Relaxed structures: F-43m ZnSe(110) on P42/mnm MnF2(100)

2 cells of ZnSe(110) on 3 of MnF2(100), with [001] along [01-1]; the film is strained by +4.9% and +0.9% in the plane and −1.8% along its normal. The learned potential PET-MAD placed the film on the substrate, for up to three pairs of terminations. DFT then relaxed up to 6 Å on each side of the interface, with the rest of the substrate held and the rest of the film rigid, and the same atoms of each slab alone.

The interface (48 F, 24 Mn, 20 Se and 20 Zn atoms), relaxed in r2SCAN+rVV10:
112
Lattice="3.2897 4.8354 0 -6.5793 4.8354 0 0 0 51.84" pbc="T T F"
F 0 1.47 6.76
F -3.29 6.305 6.76
F 0 6.305 6.76
Mn -1.645 2.418 7.708
Mn 1.645 2.418 7.708
Mn -1.645 7.253 7.708
F -3.29 3.366 8.656
F 0 3.366 8.656
F -3.29 8.201 8.656
F -4.935 5.784 9.177
F -1.645 5.784 9.177
F 1.645 5.784 9.177
Mn 0 0 10.125
Mn -3.29 4.835 10.125
Mn 0 4.835 10.125
F -4.935 3.887 11.073
F -1.645 3.887 11.073
F 1.645 3.887 11.073
F 0 1.47 11.595
F -3.29 6.305 11.595
F 0 6.305 11.595
Mn -1.645 2.418 12.543
Mn 1.645 2.418 12.543
Mn -1.645 7.253 12.543
F -3.29 3.366 13.491
F 0 3.366 13.491
F -3.29 8.201 13.491
F -4.935 5.784 14.013
F -1.645 5.784 14.013
F 1.645 5.784 14.013
Mn 0 0 14.961
Mn -3.29 4.835 14.961
Mn 0 4.835 14.961
F -4.935 3.887 15.909
F -1.645 3.887 15.909
F 1.645 3.887 15.909
F 0 1.47 16.43
F -3.29 6.305 16.43
F 0 6.305 16.43
Mn -1.645 2.418 17.378
Mn 1.645 2.418 17.378
Mn -1.645 7.253 17.378
F -3.29 3.366 18.326
F 0 3.366 18.326
F -3.29 8.201 18.326
F -4.935 5.784 18.848
F -1.645 5.784 18.848
F 1.645 5.784 18.848
Mn 0 0 19.796
Mn -3.29 4.835 19.796
Mn 0 4.835 19.796
F -1.65 3.838 20.692
F -4.926 3.866 20.735
F 1.646 3.881 20.743
F 0.038 1.439 21.288
F -3.28 6.277 21.313
F -0.03 6.254 21.322
Mn -1.621 2.363 22.161
Mn -1.656 7.278 22.248
Mn 1.647 2.435 22.268
F -0.057 3.463 23.047
F -3.212 3.382 23.086
F -3.291 8.302 23.085
F -1.651 5.835 23.804
F -4.894 5.886 23.795
F 1.688 5.911 23.828
Mn -3.241 4.74 24.592
Mn 0.051 4.834 24.585
Mn -3.327 9.577 24.752
F -4.874 3.828 25.223
F 1.524 3.733 25.343
F -1.482 4.094 25.75
Se -0.071 0.677 27.336
Se -3.542 2.667 27.436
Zn -1.18 2.883 27.565
Zn -4.394 4.855 27.896
Zn 2.345 4.102 29.173
Se -0.104 4.115 29.345
Se -3.393 6.539 29.325
Zn -0.922 6.434 29.464
Se -0.125 0.439 31.246
Zn -0.9 2.811 31.295
Se -3.376 2.927 31.341
Zn -4.239 5.295 31.3
Se -0.103 4.099 33.245
Zn 2.368 4.06 33.245
Se -3.392 6.517 33.245
Zn -0.922 6.477 33.245
Se -0.103 0.473 35.205
Se -3.392 2.89 35.205
Zn -0.922 2.851 35.205
Zn -4.211 5.269 35.205
Se -0.103 4.099 37.164
Zn 2.368 4.06 37.164
Se -3.392 6.517 37.164
Zn -0.922 6.477 37.164
Se -0.103 0.473 39.124
Se -3.392 2.89 39.124
Zn -0.922 2.851 39.124
Zn -4.211 5.269 39.124
Se -0.114 4.087 41.093
Zn 2.362 4.051 41.059
Se -3.403 6.505 41.093
Zn -0.928 6.469 41.059
Se -0.107 0.472 43.037
Se -3.396 2.89 43.037
Zn -0.927 2.851 43.104
Zn -4.217 5.269 43.104
Zn 2.145 3.698 44.496
Zn -1.144 6.115 44.496
Se -0.154 4.012 45.102
Se -3.444 6.43 45.102

The strained slab of F-43m ZnSe(110) alone (20 Se and 20 Zn atoms), relaxed in r2SCAN+rVV10:
40
Lattice="3.2897 4.8354 0 -6.5793 4.8354 0 0 0 32" pbc="T T F"
Se -0.138 0.393 7.082
Se -3.429 2.811 7.083
Zn -1.129 2.498 7.688
Zn -4.418 4.913 7.689
Se -0.087 4.107 9.149
Zn 2.382 4.067 9.083
Zn -0.908 6.484 9.084
Se -3.377 6.525 9.15
Se -0.092 0.467 11.091
Zn -0.904 2.849 11.125
Se -3.381 2.886 11.091
Zn -4.194 5.266 11.127
Se -0.079 4.108 13.061
Zn 2.392 4.068 13.06
Se -3.369 6.526 13.061
Zn -0.898 6.486 13.06
Se -0.079 0.481 15.02
Se -3.369 2.899 15.02
Zn -0.898 2.859 15.02
Zn -4.187 5.277 15.02
Se -0.079 4.108 16.979
Zn 2.392 4.068 16.979
Se -3.369 6.526 16.979
Zn -0.898 6.486 16.979
Se -0.079 0.481 18.939
Se -3.369 2.899 18.939
Zn -0.898 2.859 18.939
Zn -4.187 5.277 18.939
Se -0.09 4.096 20.908
Zn 2.386 4.06 20.875
Se -3.379 6.513 20.908
Zn -0.904 6.478 20.875
Se -0.083 0.481 22.852
Se -3.373 2.899 22.852
Zn -0.903 2.86 22.919
Zn -4.193 5.277 22.919
Zn 2.169 3.706 24.312
Zn -1.121 6.124 24.312
Se -0.131 4.021 24.918
Se -3.42 6.438 24.918
